Relaxed crystal structures

K2TeCl6 (P21/c), relaxed in r2SCAN+rVV10:
{"group": "P2_1/n", "cell": {"a": 6.99, "b": 7.338, "c": 9.969, "beta": 90.88}, "sites": [["Te", "2a", 0, 0, 0], ["K", "4e", 0.5209, 0.9309, 0.2497], ["Cl", "4e", 0.0734, 0.0076, 0.2509], ["Cl", "4e", 0.7029, 0.1952, 0.0388], ["Cl", "4e", 0.195, 0.2904, 0.9661]]}

K2(N3)Cl (R-3m), relaxed in r2SCAN+rVV10:
{"group": "R-3m", "cell": {"a": 4.256, "c": 27.035}, "sites": [["Cl", "3a", 0, 0, 0], ["K", "6c", 0, 0, 0.2641], ["N", "3b", 0, 0, 0.5], ["N", "6c", 0, 0, 0.4565]]}

KPb2Cl5 (P21/c), relaxed in r2SCAN+rVV10:
{"group": "P2_1/c", "cell": {"a": 8.81, "b": 7.871, "c": 12.41, "beta": 90.01}, "sites": [["Pb", "4e", 0.0065, 0.0124, 0.1752], ["Pb", "4e", 0.2551, 0.4311, 0.9931], ["K", "4e", 0.5088, 0.0513, 0.1698], ["Cl", "4e", 0.9571, 0.167, 0.4023], ["Cl", "4e", 0.2253, 0.0386, 0.9988], ["Cl", "4e", 0.5423, 0.1785, 0.4156], ["Cl", "4e", 0.2362, 0.3109, 0.2223], ["Cl", "4e", 0.7702, 0.344, 0.1887]]}

KICl2 (Pnma), relaxed in r2SCAN+rVV10:
{"group": "Pnma", "cell": {"a": 9.75, "b": 6.028, "c": 8.239}, "sites": [["K", "4c", 0.8395, 0.25, 0.4758], ["I", "4c", 0.3727, 0.25, 0.5399], ["Cl", "4c", 0.1579, 0.25, 0.3465], ["Cl", "4c", 0.5698, 0.25, 0.7364]]}

KCl2F (R3m), relaxed in r2SCAN+rVV10:
{"group": "R3m", "cell": {"a": 4.371, "c": 19.791}, "sites": [["K", "3a", 0, 0, 0], ["F", "3a", 0, 0, 0.3493], ["Cl", "3a", 0, 0, 0.4554], ["Cl", "3a", 0, 0, 0.5624]]}

KInCl3 (P312), relaxed in r2SCAN:
{"group": "P312", "cell": {"a": 7.115, "c": 8.207}, "sites": [["In", "2g", 0, 0, 0.1666], ["K", "1c", "1/3", "2/3", 0], ["K", "1f", "2/3", "1/3", 0.5], ["Cl", "6l", 0.2965, 0.332, 0.28]]}

K2BrClF2 (I4mm), relaxed in r2SCAN+rVV10:
{"group": "I4mm", "cell": {"a": 5.155, "c": 13.633}, "sites": [["K", "4b", 0, 0.5, 0], ["Br", "2a", 0, 0, 0.1705], ["Cl", "2a", 0, 0, 0.3357], ["F", "2a", 0, 0, 0.0015], ["F", "2a", 0, 0, 0.522]]}

K2BrClF2 (Cm), relaxed in r2SCAN+rVV10:
{"group": "Cm", "cell": {"a": 14.414, "b": 5.1, "c": 9.205, "beta": 95.15}, "sites": [["K", "2a", 0, 0, 0], ["K", "2a", 0.108, 0, 0.4681], ["K", "2a", 0.4506, 0, 0.2787], ["K", "2a", 0.5662, 0, 0.7609], ["Br", "2a", 0.8094, 0, 0.1912], ["Br", "2a", 0.903, 0, 0.6529], ["Cl", "2a", 0.6568, 0, 0.1105], ["Cl", "2a", 0.75, 0, 0.5769], ["F", "2a", 0.0566, 0, 0.7362], ["F", "2a", 0.4866, 0, 0.0051], ["F", "2a", 0.5724, 0, 0.488], ["F", "2a", 0.966, 0, 0.268]]}

K2BrClF2 (C2/m), relaxed in r2SCAN+rVV10:
{"group": "C2/m", "cell": {"a": 14.895, "b": 4.247, "c": 10.453, "beta": 79.01}, "sites": [["K", "4i", 0.2146, 0, 0.6658], ["K", "4i", 0.3551, 0, -0.0237], ["Br", "4i", 0.0961, 0, 0.3067], ["Cl", "4i", 0.9877, 0, 0.1755], ["F", "4i", 0.197, 0, 0.4225], ["F", "4i", 0.7985, 0, 0.0949]]}

K2BrClF2 (Cmcm), relaxed in r2SCAN+rVV10:
{"group": "Cmcm", "cell": {"a": 7.315, "b": 13.538, "c": 7.277}, "sites": [["K", "8e", 0.2618, 0, 0], ["F", "4c", 0, 0.0004, 0.25], ["Br", "4c", 0, 0.1669, 0.25], ["Cl", "4c", 0, 0.3336, 0.25], ["F", "4c", 0, 0.5271, 0.25]]}
